Relaxed crystal structures

SrMnO2Br (Cmcm), relaxed in r2SCAN+U:
{"group": "Cmcm", "cell": {"a": 5.764, "b": 12.438, "c": 5.478}, "sites": [["Sr", "4c", 0, 0.1136, 0.25], ["Mn", "4c", 0, 0.4921, 0.25], ["O", "8e", 0.2755, 0, 0], ["Br", "4c", 0, 0.7432, 0.25]]}

ZnMnSn2O6 (R3), relaxed in r2SCAN+U:
{"group": "R3", "cell": {"a": 5.34, "c": 14.278}, "sites": [["Zn", "3a", 0, 0, 0], ["Mn", "3a", 0, 0, 0.2718], ["Sn", "3a", 0, 0, 0.4848], ["Sn", "3a", 0, 0, 0.786], ["O", "9b", 0.0058, 0.6978, 0.3885], ["O", "9b", 0.0453, 0.3595, 0.5493]]}

Sr2MnHfO6 (I4/m), relaxed in r2SCAN+U:
{"group": "I4/m", "cell": {"a": 5.566, "c": 7.919}, "sites": [["Sr", "4d", 0, 0.5, 0.25], ["Mn", "2a", 0, 0, 0], ["Hf", "2b", 0, 0, 0.5], ["O", "4e", 0, 0, 0.2404], ["O", "8h", 0.2144, 0.266, 0]]}

MnVO4 (Pnma), relaxed in r2SCAN+U:
{"group": "Pnma", "cell": {"a": 9.217, "b": 6.359, "c": 4.958}, "sites": [["Mn", "4a", 0, 0, 0], ["V", "4c", 0.1886, 0.25, 0.4641], ["O", "4c", 0.1245, 0.25, 0.7831], ["O", "4c", 0.3848, 0.25, 0.4124], ["O", "8d", 0.122, 0.0379, 0.3021]]}

Mn2Ge3O8 (P4332), relaxed in r2SCAN+U:
{"group": "P4_332", "cell": {"a": 8.386}, "sites": [["Mn", "8c", 0.0109, 0.0109, 0.0109], ["Ge", "12d", 0.125, 0.381, 0.869], ["O", "8c", 0.3825, 0.3825, 0.3825], ["O", "24e", 0.0851, 0.1441, 0.401]]}
